Relaxed structures from a DFT study of C on O's site in HfO2 (P21/c)

They can include metastable forms and reference structures, such as a clean host or a free molecule. Learned potentials proposed many of the starting structures, and made any amorphous part.

A periodic cell (CHf48O95, charge +3, net moment 1 μB), relaxed in r2SCAN:
144
Lattice="-4.2421 10.3633 -5.2226 4.2421 10.3633 5.2226 11.0983 -5.1817 -5.2226" pbc="T T T"
Hf 7.741 7.546 -8.926
O 6.154 6.455 -7.945
O 6.647 3.969 -7.745
O 6.68 9.109 -7.719
O 8.529 6.793 -7.028
O 3.352 6.944 -7.014
Hf 5.082 8.004 -6.762
Hf 5.068 2.818 -6.749
Hf -0.022 7.985 -6.745
O 8.361 2.271 -6.444
Hf 2.184 5.401 -6.329
Hf 7.214 5.424 -6.326
Hf 7.341 10.542 -6.294
Hf 2.217 10.594 -6.333
Hf 7.259 0.157 -6.224
O 9.084 -0.694 -6.126
O 3.905 4.339 -6.07
O 3.954 9.557 -6.082
O -1.219 9.462 -5.995
O 9.057 9.493 -6.028
C 8.549 3.46 -5.714
O 10.847 -3.853 -5.33
O 5.679 1.327 -5.317
O 10.887 1.343 -5.323
O 0.618 6.529 -5.33
O 5.745 6.522 -5.338
O 10.831 6.498 -5.343
O 0.634 11.697 -5.339
O 5.772 11.685 -5.295
O 10.847 11.716 -5.316
O 6.13 3.832 -5.118
O 1.141 9.05 -5.14
O 6.234 9.025 -5.109
O 8.078 5.959 -4.451
O 2.966 11.258 -4.45
O 2.927 6.037 -4.422
O -2.17 11.236 -4.428
O 8.077 11.205 -4.388
O 7.927 0.711 -4.3
O 8.617 3.295 -4.337
Hf -0.441 10.175 -4.155
Hf 9.753 -0.204 -4.124
Hf 4.626 4.957 -4.129
Hf 9.87 5.103 -4.142
Hf 4.668 10.14 -4.126
Hf 9.806 10.153 -4.119
Hf 9.744 15.35 -4.148
Hf 6.744 2.314 -3.741
Hf 11.978 2.359 -3.697
Hf 1.807 7.565 -3.746
Hf 6.879 7.55 -3.7
Hf 12.029 7.598 -3.678
Hf 6.895 12.725 -3.672
Hf 1.78 12.755 -3.714
Hf 11.97 12.848 -3.723
O 8.639 -1.787 -3.484
O 3.514 8.62 -3.452
O 8.62 8.603 -3.453
O 3.482 3.446 -3.42
O -1.639 13.812 -3.407
O 3.501 13.832 -3.44
O 8.628 13.781 -3.442
O -1.635 8.694 -3.274
O 5.273 1.232 -2.71
O 10.373 1.262 -2.715
O 5.302 6.416 -2.725
O 10.45 6.44 -2.723
O 0.193 6.453 -2.722
O 0.211 11.634 -2.727
O 5.304 11.605 -2.709
O 10.597 11.64 -2.663
O 5.293 16.793 -2.732
O 10.708 3.909 -2.554
O 5.794 -1.258 -2.517
O 0.69 3.944 -2.502
O 5.816 3.894 -2.52
O 0.767 9.145 -2.542
O 5.812 9.08 -2.503
O 10.894 9.111 -2.484
O 0.685 14.308 -2.492
O 5.809 14.285 -2.51
O 7.639 1.824 -1.889
O 2.499 1.722 -1.802
O 12.681 1.749 -1.797
O 2.477 6.926 -1.798
O 7.623 6.882 -1.837
O 2.519 12.126 -1.809
O 7.624 12.073 -1.79
O 2.489 17.264 -1.788
O 12.704 6.968 -1.744
Hf -0.625 7.97 -1.57
Hf -0.88 2.824 -1.514
Hf 4.216 2.801 -1.517
Hf 4.231 7.97 -1.518
Hf 9.31 7.989 -1.532
Hf -0.884 13.17 -1.545
Hf 4.24 13.195 -1.523
Hf 9.39 2.719 -1.41
Hf 1.325 0.226 -1.097
Hf 1.357 5.37 -1.071
Hf 6.446 5.376 -1.101
Hf 11.542 5.404 -1.076
Hf 1.392 10.622 -1.107
Hf 6.415 10.568 -1.081
Hf 1.318 15.774 -1.065
O 8.205 4.314 -0.906
O 3.056 4.311 -0.796
O 13.259 4.334 -0.834
O 3.067 9.512 -0.825
O 8.146 9.482 -0.809
O 3.039 14.703 -0.788
O 4.862 6.504 -0.11
O 9.977 6.528 -0.122
O 4.853 11.707 -0.106
O 0.215 9.077 0.044
O 0.226 3.837 0.111
O 5.368 3.846 0.105
O 10.491 3.831 0.115
O 5.351 9.019 0.115
O 10.471 9.038 0.088
O 0.26 14.205 0.122
O 5.361 14.221 0.104
O 0.233 19.394 0.103
O 2.062 6.036 0.838
O 7.184 6.04 0.785
O 12.246 6.007 0.826
O 2.046 11.232 0.819
O 7.152 11.213 0.821
O 2.057 16.463 0.928
Hf 3.797 4.965 1.103
Hf 8.906 4.977 1.069
Hf 8.849 10.123 1.096
Hf 3.789 10.152 1.094
Hf 3.79 15.34 1.084
Hf 5.992 7.539 1.524
Hf 11.109 7.561 1.529
Hf 5.99 12.742 1.52
O 7.706 8.623 1.812
O 2.563 8.658 1.794
O 2.636 13.815 1.801
O 4.411 6.446 2.511
O 4.413 11.639 2.51
O 4.898 9.112 2.717
Hf 3.333 7.989 3.686

A periodic cell (CHf48O95, charge +1, net moment 1 μB), relaxed in r2SCAN:
144
Lattice="-4.2421 10.3633 -5.2226 4.2421 10.3633 5.2226 11.0983 -5.1817 -5.2226" pbc="T T T"
Hf 7.695 7.603 -8.957
O 6.233 6.412 -7.954
O 6.612 3.858 -7.767
O 6.688 9.098 -7.716
O 8.481 1.71 -7.037
O 3.401 6.892 -7.028
Hf 5.044 2.762 -6.755
Hf -0.018 8.007 -6.736
Hf 5.108 7.989 -6.734
Hf 7.15 5.257 -6.357
Hf 7.303 0.209 -6.314
Hf 2.199 5.402 -6.315
Hf 2.193 10.582 -6.309
Hf 7.33 10.599 -6.313
C 8.445 6.956 -6.16
O 9.116 9.633 -6.07
O 9.035 -0.86 -6.028
O 3.925 4.31 -6.028
O 8.984 4.286 -6.031
O -1.2 9.51 -6.002
O 3.915 9.489 -6.038
O 10.847 -3.835 -5.336
O 5.73 1.327 -5.335
O 10.858 1.333 -5.34
O 0.631 6.523 -5.34
O 5.723 6.49 -5.295
O 10.948 6.511 -5.319
O 0.617 11.696 -5.322
O 5.728 11.715 -5.342
O 10.871 11.717 -5.329
O 6.206 3.835 -5.076
O 1.118 9.039 -5.103
O 6.222 9.052 -5.122
O 8.286 6.384 -4.811
O 8.057 0.892 -4.417
O 2.922 6.046 -4.404
O 2.936 11.239 -4.42
O 8.034 11.237 -4.411
O -2.216 11.227 -4.312
Hf 9.832 4.946 -4.178
Hf 9.748 15.307 -4.163
Hf 9.758 -0.2 -4.134
Hf 4.624 4.963 -4.108
Hf -0.461 10.165 -4.109
Hf 4.641 10.158 -4.141
Hf 9.764 10.17 -4.136
Hf 6.863 2.371 -3.684
Hf 12.001 2.367 -3.697
Hf 12.017 7.548 -3.692
Hf 1.754 7.567 -3.7
Hf 6.839 7.615 -3.711
Hf 6.843 12.737 -3.714
Hf 11.991 12.724 -3.71
Hf 1.766 12.754 -3.697
O 8.618 -1.731 -3.414
O 3.463 3.455 -3.396
O 8.533 3.582 -3.409
O -1.634 8.635 -3.42
O 3.486 8.638 -3.417
O 8.568 8.687 -3.419
O 3.489 13.834 -3.415
O 8.562 13.814 -3.432
O -1.658 13.746 -3.317
O 5.3 1.254 -2.717
O 10.41 1.261 -2.73
O 0.193 6.445 -2.726
O 5.301 6.446 -2.716
O 10.422 6.426 -2.75
O 0.189 11.645 -2.7
O 5.289 11.606 -2.721
O 10.407 11.605 -2.721
O 5.314 16.81 -2.726
O 5.802 -1.257 -2.495
O 0.686 3.931 -2.489
O 5.774 3.925 -2.485
O 10.904 3.924 -2.523
O 0.677 9.118 -2.495
O 5.813 9.084 -2.513
O 10.903 9.09 -2.497
O 0.737 14.34 -2.529
O 5.8 14.289 -2.5
O 7.687 6.779 -1.97
O 2.493 1.716 -1.777
O 7.626 1.722 -1.818
O 12.705 1.774 -1.791
O 2.501 6.901 -1.788
O 12.726 6.913 -1.797
O 2.511 12.1 -1.801
O 7.597 12.061 -1.813
O 2.513 17.272 -1.81
Hf 9.339 7.98 -1.551
Hf -0.894 2.811 -1.531
Hf 4.213 2.799 -1.505
Hf 9.332 2.827 -1.529
Hf -0.907 7.984 -1.535
Hf 4.219 7.973 -1.517
Hf 4.233 13.178 -1.517
Hf -0.8 13.215 -1.432
Hf 1.319 0.212 -1.067
Hf 1.328 5.402 -1.086
Hf 6.436 5.39 -1.093
Hf 11.545 5.402 -1.101
Hf 1.365 10.585 -1.097
Hf 6.43 10.564 -1.08
Hf 1.348 15.782 -1.09
O 3.022 4.283 -0.76
O 8.137 4.288 -0.781
O 13.276 4.329 -0.829
O 8.134 9.439 -0.794
O 3.069 9.497 -0.815
O 3.061 14.685 -0.809
O 4.855 6.492 -0.103
O 9.982 6.521 -0.128
O 4.873 11.69 -0.109
O 0.242 3.837 0.117
O 5.351 3.844 0.112
O 10.469 3.86 0.097
O 0.236 9.031 0.11
O 5.368 9.012 0.106
O 10.476 9.03 0.114
O 0.275 14.221 0.128
O 5.37 14.205 0.116
O 0.241 19.398 0.106
O 2.047 6.007 0.845
O 7.208 6.1 0.762
O 12.292 6.052 0.8
O 2.099 11.218 0.824
O 7.187 11.234 0.801
O 2.083 16.412 0.807
Hf 3.776 4.94 1.118
Hf 8.901 4.973 1.084
Hf 3.803 10.144 1.095
Hf 8.899 10.134 1.09
Hf 3.802 15.332 1.087
Hf 6.002 7.555 1.524
Hf 11.122 7.558 1.522
Hf 5.998 12.728 1.532
O 2.627 8.622 1.782
O 7.714 8.659 1.828
O 2.627 13.821 1.799
O 4.424 6.453 2.501
O 4.432 11.62 2.508
O 4.932 9.118 2.729
Hf 3.36 7.99 3.692

A periodic cell (CHf48O95, charge -2), relaxed in r2SCAN:
144
Lattice="-4.2421 10.3633 -5.2226 4.2421 10.3633 5.2226 11.0983 -5.1817 -5.2226" pbc="T T T"
Hf 7.749 7.544 -8.924
O 6.137 6.558 -7.97
C 6.679 3.94 -7.758
O 6.673 9.139 -7.726
O 8.54 1.67 -7.032
O 3.36 6.924 -7.006
O 8.495 6.903 -7.042
Hf 5.146 2.862 -6.787
Hf -0.013 7.991 -6.75
Hf 5.107 7.988 -6.746
Hf 7.314 0.223 -6.32
Hf 2.203 5.393 -6.304
Hf 7.281 5.366 -6.35
Hf 2.198 10.583 -6.308
Hf 7.315 10.588 -6.313
O -1.168 9.519 -6.059
O 9.032 -0.889 -6.02
O 3.89 4.312 -6.001
O 9.069 4.326 -6.023
O 3.919 9.514 -6.032
O 9.031 9.494 -6.041
O 10.879 -3.844 -5.344
O 5.762 1.337 -5.326
O 10.86 1.337 -5.334
O 0.619 6.52 -5.336
O 5.718 6.519 -5.327
O 10.856 6.518 -5.328
O 0.631 11.705 -5.333
O 5.732 11.691 -5.342
O 10.825 11.703 -5.332
O 1.127 9.027 -5.111
O 6.236 9.024 -5.114
O 6.214 3.861 -5.042
O 8.063 0.877 -4.414
O 2.921 6.047 -4.398
O 8.057 6.042 -4.361
O -2.156 11.231 -4.43
O 2.925 11.22 -4.397
O 8.051 11.222 -4.42
Hf 9.773 -0.216 -4.131
Hf 4.655 4.963 -4.131
Hf 9.764 4.965 -4.132
Hf -0.455 10.138 -4.138
Hf 4.659 10.145 -4.138
Hf 9.782 10.145 -4.129
Hf 9.828 15.301 -4.094
Hf 6.868 2.375 -3.703
Hf 11.987 2.379 -3.7
Hf 6.882 7.543 -3.707
Hf 11.989 7.547 -3.692
Hf 1.756 7.555 -3.697
Hf 1.755 12.738 -3.691
Hf 6.876 12.729 -3.69
Hf 11.932 12.822 -3.66
O -1.571 8.596 -3.456
O 8.576 -1.692 -3.406
O 8.6 3.449 -3.418
O 3.477 3.461 -3.407
O 3.49 8.629 -3.428
O 8.603 8.634 -3.42
O -1.623 13.824 -3.426
O 3.478 13.81 -3.432
O 8.483 13.873 -3.43
O 5.297 1.264 -2.722
O 10.41 1.271 -2.726
O 0.21 6.426 -2.722
O 5.303 6.441 -2.717
O 10.424 6.432 -2.713
O 10.402 11.546 -2.706
O 0.187 11.612 -2.722
O 5.263 11.616 -2.724
O 5.299 16.804 -2.726
O 5.789 -1.241 -2.497
O 0.684 3.919 -2.487
O 5.786 3.927 -2.472
O 10.912 3.923 -2.494
O 0.701 9.108 -2.493
O 5.801 9.113 -2.508
O 10.928 9.073 -2.491
O 0.68 14.289 -2.489
O 5.769 14.294 -2.493
O 2.503 1.736 -1.805
O 7.607 1.733 -1.79
O 12.73 1.721 -1.809
O 2.507 6.913 -1.79
O 7.601 6.924 -1.779
O 12.744 6.888 -1.8
O 2.488 12.098 -1.789
O 7.596 12.063 -1.832
O 2.497 17.287 -1.796
Hf -0.883 2.802 -1.516
Hf 4.221 2.811 -1.515
Hf 9.337 2.811 -1.522
Hf -0.899 7.99 -1.53
Hf 4.233 7.992 -1.529
Hf 9.343 7.985 -1.519
Hf -0.901 13.167 -1.524
Hf 4.221 13.169 -1.522
Hf 1.328 0.21 -1.102
Hf 1.327 5.4 -1.086
Hf 6.436 5.402 -1.084
Hf 11.572 5.39 -1.061
Hf 1.32 10.576 -1.084
Hf 6.452 10.592 -1.103
Hf 1.327 15.777 -1.06
O 3.053 4.324 -0.806
O 8.152 4.322 -0.816
O 13.264 4.284 -0.807
O 3.059 9.509 -0.826
O 8.17 9.502 -0.814
O 3.051 14.684 -0.829
O 4.865 6.518 -0.11
O 9.964 6.513 -0.111
O 4.871 11.697 -0.114
O 0.282 19.389 0.001
O 10.446 3.843 0.107
O 0.252 3.852 0.117
O 5.356 3.85 0.127
O 0.269 9.029 0.118
O 5.364 9.019 0.096
O 10.475 9.023 0.113
O 0.244 14.203 0.118
O 5.351 14.208 0.116
O 2.068 6.047 0.815
O 7.17 6.034 0.823
O 12.276 6.06 0.82
O 2.07 11.219 0.813
O 7.18 11.23 0.81
O 2.056 16.366 0.809
Hf 3.79 4.967 1.1
Hf 8.901 4.963 1.091
Hf 3.798 10.145 1.075
Hf 8.912 10.156 1.078
Hf 3.764 15.338 1.086
Hf 11.126 7.55 1.526
Hf 6.007 7.56 1.519
Hf 6.005 12.743 1.522
O 2.62 8.636 1.786
O 7.736 8.631 1.783
O 2.624 13.796 1.798
O 4.437 6.44 2.499
O 4.437 11.614 2.491
O 4.938 9.112 2.678
Hf 3.361 7.995 3.691
